Relaxed structures: Cs2SnCl2At2

Films of Cs2SnCl2At2 with (100) faces were cut to different thicknesses. Each has the bulk's composition, and bare surfaces. Indices refer to the conventional cell of the ordered crystal (I4/mmm). The in-plane lattice was held at the bulk's, and all atoms relaxed.

Cs2SnCl2At2 (I4/mmm), relaxed in HSE06:
{"group": "I4/mmm", "cell": {"a": 5.672, "c": 19.619}, "sites": [["At", "4e", 0, 0, 0.1657], ["Cl", "4c", 0, 0.5, 0], ["Cs", "4e", 0, 0, 0.3732], ["Sn", "2a", 0, 0, 0]]}

Cs2SnCl2At2 (I4/mmm), relaxed in r2SCAN+D3(BJ)-ATM:
{"group": "I4/mmm", "cell": {"a": 5.611, "c": 19.239}, "sites": [["At", "4e", 0, 0, 0.1687], ["Cl", "4c", 0, 0.5, 0], ["Cs", "4e", 0, 0, 0.3742], ["Sn", "2a", 0, 0, 0]]}

The (100) surface of Cs2SnCl2At2 (I4/mmm), 5.6 Å film, relaxed in HSE06:
14
Lattice="19.6458 0 0 0 5.6711 0 0 0 15.7828" pbc="T T F"
At 6.539 2.836 6.227
Sn 9.823 2.836 6.248
At 13.106 2.836 6.227
Cl 9.823 0 6.507
Cl 0 0 6.963
Cs 2.605 2.836 7.061
Cs 17.041 2.836 7.061
Cs 7.218 0 8.721
Cs 12.427 0 8.721
Cl 9.823 2.836 8.82
Cl 0 2.836 9.276
Sn 0 0 9.535
At 3.283 0 9.556
At 16.362 0 9.556

The (100) surface of Cs2SnCl2At2 (I4/mmm), 5.6 Å film, relaxed in PBEsol:
14
Lattice="19.0616 0 0 0 5.5643 0 0 0 15.7828" pbc="T T F"
Sn 9.531 2.782 6.232
At 6.298 2.782 6.272
At 12.763 2.782 6.272
Cl 9.531 0 6.477
Cl 0 0 6.967
Cs 2.488 2.782 7.055
Cs 16.574 2.782 7.055
Cs 7.043 0 8.728
Cs 12.019 0 8.728
Cl 9.531 2.782 8.816
Cl 0 2.782 9.306
At 3.232 0 9.51
At 15.829 0 9.51
Sn 0 0 9.551

The (100) surface of Cs2SnCl2At2 (I4/mmm), 5.6 Å film, relaxed in r2SCAN:
14
Lattice="19.4199 0 0 0 5.6451 0 0 0 15.7828" pbc="T T F"
At 6.432 2.823 6.246
Sn 9.71 2.823 6.206
At 12.988 2.823 6.246
Cl 9.71 0 6.481
Cl 0 0 6.994
Cs 2.535 2.823 7.021
Cs 16.885 2.823 7.021
Cs 7.175 0 8.761
Cs 12.245 0 8.761
Cl 9.71 2.823 8.789
Cl 0 2.823 9.302
At 3.278 0 9.537
At 16.142 0 9.537
Sn 0 0 9.577

The (100) surface of Cs2SnCl2At2 (I4/mmm), 8.3 Å film, relaxed in HSE06:
21
Lattice="19.6458 0 0 0 5.6711 0 0 0 18.5655" pbc="T T F"
Cl 0 0 6.444
At 6.576 2.836 6.516
At 13.07 2.836 6.516
Cs 2.531 2.836 6.643
Sn 9.823 2.836 6.574
Cs 17.115 2.836 6.643
Cl 9.823 0 6.841
Sn 0 0 9.283
At 3.259 0 9.283
Cs 7.281 0 9.283
Cs 12.365 0 9.283
At 16.387 0 9.283
Cl 0 2.836 9.283
Cl 9.823 2.836 9.283
Cl 9.823 0 11.725
Cs 2.531 2.836 11.923
Cs 17.115 2.836 11.923
At 6.576 2.836 12.05
Sn 9.823 2.836 11.992
At 13.07 2.836 12.05
Cl 0 0 12.121

The (100) surface of Cs2SnCl2At2 (I4/mmm), 8.3 Å film, relaxed in PBEsol:
21
Lattice="19.0616 0 0 0 5.5643 0 0 0 18.5655" pbc="T T F"
Cl 0 0 6.468
At 6.324 2.782 6.602
Sn 9.531 2.782 6.582
At 12.737 2.782 6.602
Cs 2.429 2.782 6.697
Cs 16.633 2.782 6.697
Cl 9.531 0 6.85
Sn 0 0 9.283
At 3.219 0 9.283
Cs 7.09 0 9.283
Cs 11.971 0 9.283
At 15.842 0 9.283
Cl 0 2.782 9.283
Cl 9.531 2.782 9.283
Cl 9.531 0 11.715
Cs 2.429 2.782 11.869
Cs 16.633 2.782 11.869
At 6.324 2.782 11.963
Sn 9.531 2.782 11.984
At 12.737 2.782 11.963
Cl 0 0 12.098

The (100) surface of Cs2SnCl2At2 (I4/mmm), 8.3 Å film, relaxed in r2SCAN:
21
Lattice="19.4199 0 0 0 5.6451 0 0 0 18.5655" pbc="T T F"
Cl 0 0 6.442
Cs 2.475 2.823 6.639
At 6.465 2.823 6.551
Sn 9.71 2.823 6.566
At 12.955 2.823 6.551
Cs 16.944 2.823 6.639
Cl 9.71 0 6.849
Sn 0 0 9.283
At 3.258 0 9.283
Cs 7.213 0 9.283
Cs 12.207 0 9.283
At 16.162 0 9.283
Cl 0 2.823 9.283
Cl 9.71 2.823 9.283
Cl 9.71 0 11.717
Cs 2.475 2.823 11.927
Cs 16.944 2.823 11.927
At 6.465 2.823 12.015
Sn 9.71 2.823 11.999
At 12.955 2.823 12.015
Cl 0 0 12.123

The (100) surface of Cs2SnCl2At2 (I4/mmm), 11.1 Å film, relaxed in HSE06:
28
Lattice="19.6458 0 0 0 5.6711 0 0 0 21.3483" pbc="T T F"
Sn 9.823 2.836 6.161
At 6.54 2.836 6.256
At 13.106 2.836 6.256
Cl 9.823 0 6.435
Cl 0 0 6.752
Cs 2.672 2.836 6.896
Cs 16.973 2.836 6.896
Cl 9.823 2.836 8.74
Cs 7.36 0 8.884
Cs 12.285 0 8.884
Cl 0 2.836 9.282
Sn 0 0 9.36
At 3.26 0 9.482
At 16.386 0 9.482
At 6.563 2.836 11.866
At 13.082 2.836 11.866
Sn 9.823 2.836 11.988
Cl 9.823 0 12.067
Cs 2.463 2.836 12.464
Cs 17.183 2.836 12.464
Cl 0 0 12.609
Cs 7.151 0 14.453
Cs 12.495 0 14.453
Cl 9.823 2.836 14.596
Cl 0 2.836 14.913
At 3.283 0 15.092
At 16.363 0 15.092
Sn 0 0 15.187

The (100) surface of Cs2SnCl2At2 (I4/mmm), 11.1 Å film, relaxed in PBEsol:
28
Lattice="19.0616 0 0 0 5.5643 0 0 0 21.3483" pbc="T T F"
Sn 9.531 2.782 6.229
At 6.302 2.782 6.384
At 12.76 2.782 6.384
Cl 9.531 0 6.513
Cl 0 0 6.843
Cs 2.513 2.782 7.009
Cs 16.549 2.782 7.009
Cl 9.531 2.782 8.831
Cs 7.143 0 8.95
Cs 11.918 0 8.95
Cl 0 2.782 9.433
Sn 0 0 9.49
At 3.224 0 9.559
At 15.838 0 9.559
At 6.307 2.782 11.789
At 12.755 2.782 11.789
Cl 9.531 0 11.916
Sn 9.531 2.782 11.858
Cs 2.388 2.782 12.398
Cs 16.674 2.782 12.398
Cl 0 0 12.518
Cs 7.018 0 14.339
Cs 12.044 0 14.339
Cl 9.531 2.782 14.505
Cl 0 2.782 14.836
At 3.229 0 14.964
At 15.833 0 14.964
Sn 0 0 15.119

The (100) surface of Cs2SnCl2At2 (I4/mmm), 11.1 Å film, relaxed in r2SCAN:
28
Lattice="19.4199 0 0 0 5.6451 0 0 0 21.3483" pbc="T T F"
Sn 9.71 2.823 6.153
At 6.43 2.823 6.306
At 12.99 2.823 6.306
Cl 9.71 0 6.453
Cl 0 0 6.797
Cs 2.58 2.823 6.9
Cs 16.84 2.823 6.9
Cl 9.71 2.823 8.74
Cs 7.291 0 8.937
Cs 12.129 0 8.937
Sn 0 0 9.425
Cl 0 2.823 9.358
At 3.261 0 9.509
At 16.159 0 9.509
At 6.449 2.823 11.84
At 12.971 2.823 11.84
Sn 9.71 2.823 11.923
Cl 9.71 0 11.99
Cs 2.419 2.823 12.412
Cs 17.001 2.823 12.412
Cl 0 0 12.608
Cs 7.13 0 14.449
Cs 12.29 0 14.449
Cl 9.71 2.823 14.551
Cl 0 2.823 14.895
At 3.28 0 15.042
At 16.14 0 15.042
Sn 0 0 15.195

The (100) surface of Cs2SnCl2At2 (I4/mmm), 13.9 Å film, relaxed in HSE06:
35
Lattice="19.6458 0 0 0 5.6711 0 0 0 24.1311" pbc="T T F"
Cl 0 0 6.395
At 6.572 2.836 6.496
Sn 9.823 2.836 6.508
At 13.074 2.836 6.496
Cs 2.583 2.836 6.634
Cs 17.063 2.836 6.634
Cl 9.823 0 6.787
Sn 0 0 9.129
Cl 0 2.836 9.131
At 3.26 0 9.241
Cs 7.298 0 9.192
Cs 12.348 0 9.192
At 16.386 0 9.241
Cl 9.823 2.836 9.159
Cl 0 0 12.066
Cl 9.823 0 12.066
Cs 2.437 2.836 12.066
At 6.586 2.836 12.066
Sn 9.823 2.836 12.066
At 13.06 2.836 12.066
Cs 17.209 2.836 12.066
At 3.26 0 14.89
Cs 7.298 0 14.939
Cs 12.348 0 14.939
At 16.386 0 14.89
Sn 0 0 15.002
Cl 0 2.836 15
Cl 9.823 2.836 14.972
Cl 9.823 0 17.344
Cs 2.583 2.836 17.497
Cs 17.063 2.836 17.497
At 6.572 2.836 17.635
Sn 9.823 2.836 17.623
At 13.074 2.836 17.635
Cl 0 0 17.736

The (100) surface of Cs2SnCl2At2 (I4/mmm), 13.9 Å film, relaxed in PBEsol:
35
Lattice="19.0616 0 0 0 5.5643 0 0 0 24.1311" pbc="T T F"
Cl 0 0 6.47
Sn 9.531 2.782 6.57
At 6.323 2.782 6.663
At 12.738 2.782 6.663
Cs 2.456 2.782 6.754
Cs 16.606 2.782 6.754
Cl 9.531 0 6.862
Sn 0 0 9.209
Cl 9.531 2.782 9.226
At 3.218 0 9.32
Cs 7.112 0 9.282
Cs 11.95 0 9.282
At 15.843 0 9.32
Cl 0 2.782 9.254
Cl 0 0 12.066
Cl 9.531 0 12.066
Cs 2.374 2.782 12.066
At 6.321 2.782 12.066
Sn 9.531 2.782 12.066
At 12.74 2.782 12.066
Cs 16.687 2.782 12.066
At 3.218 0 14.811
Cs 7.112 0 14.849
Cs 11.95 0 14.849
At 15.843 0 14.811
Sn 0 0 14.922
Cl 0 2.782 14.877
Cl 9.531 2.782 14.905
Cl 9.531 0 17.269
Cs 2.456 2.782 17.377
Cs 16.606 2.782 17.377
At 6.323 2.782 17.468
At 12.738 2.782 17.468
Sn 9.531 2.782 17.561
Cl 0 0 17.661

The (100) surface of Cs2SnCl2At2 (I4/mmm), 13.9 Å film, relaxed in r2SCAN:
35
Lattice="19.4199 0 0 0 5.6451 0 0 0 24.1311" pbc="T T F"
Cl 0 0 6.406
Sn 9.71 2.823 6.513
Cs 2.514 2.823 6.648
At 6.461 2.823 6.564
At 12.959 2.823 6.564
Cs 16.906 2.823 6.648
Cl 9.71 0 6.812
Sn 0 0 9.164
Cs 7.24 0 9.241
Cs 12.18 0 9.241
Cl 0 2.823 9.184
Cl 9.71 2.823 9.174
At 3.259 0 9.275
At 16.161 0 9.275
Cl 0 0 12.066
Cl 9.71 0 12.066
Cs 2.399 2.823 12.066
At 6.466 2.823 12.066
Sn 9.71 2.823 12.066
At 12.954 2.823 12.066
Cs 17.021 2.823 12.066
At 3.259 0 14.856
Cs 7.24 0 14.89
Cs 12.18 0 14.89
At 16.161 0 14.856
Cl 0 2.823 14.947
Sn 0 0 14.967
Cl 9.71 2.823 14.957
Cl 9.71 0 17.319
Cs 2.514 2.823 17.483
Cs 16.906 2.823 17.483
At 6.461 2.823 17.567
Sn 9.71 2.823 17.618
At 12.959 2.823 17.567
Cl 0 0 17.725

The (100) surface of Cs2SnCl2At2 (I4/mmm), 13.9 Å film, relaxed in r2SCAN+D3(BJ)-ATM:
35
Lattice="19.2351 0 0 0 5.6108 0 0 0 24.1311" pbc="T T F"
Cl 0 0 6.418
Sn 9.618 2.805 6.522
At 6.379 2.805 6.61
At 12.856 2.805 6.61
Cs 2.478 2.805 6.669
Cs 16.757 2.805 6.669
Cl 9.618 0 6.83
Sn 0 0 9.185
Cl 0 2.805 9.22
Cl 9.618 2.805 9.186
At 3.245 0 9.305
Cs 7.174 0 9.273
Cs 12.061 0 9.273
At 15.99 0 9.305
Cl 0 0 12.066
Cl 9.618 0 12.066
Cs 2.379 2.805 12.066
At 6.381 2.805 12.066
Sn 9.618 2.805 12.066
At 12.854 2.805 12.066
Cs 16.856 2.805 12.066
At 3.245 0 14.826
At 15.99 0 14.826
Sn 0 0 14.946
Cs 7.174 0 14.858
Cs 12.061 0 14.858
Cl 0 2.805 14.911
Cl 9.618 2.805 14.945
Cl 9.618 0 17.301
Cs 2.478 2.805 17.462
At 6.379 2.805 17.521
At 12.856 2.805 17.521
Cs 16.757 2.805 17.462
Sn 9.618 2.805 17.609
Cl 0 0 17.713
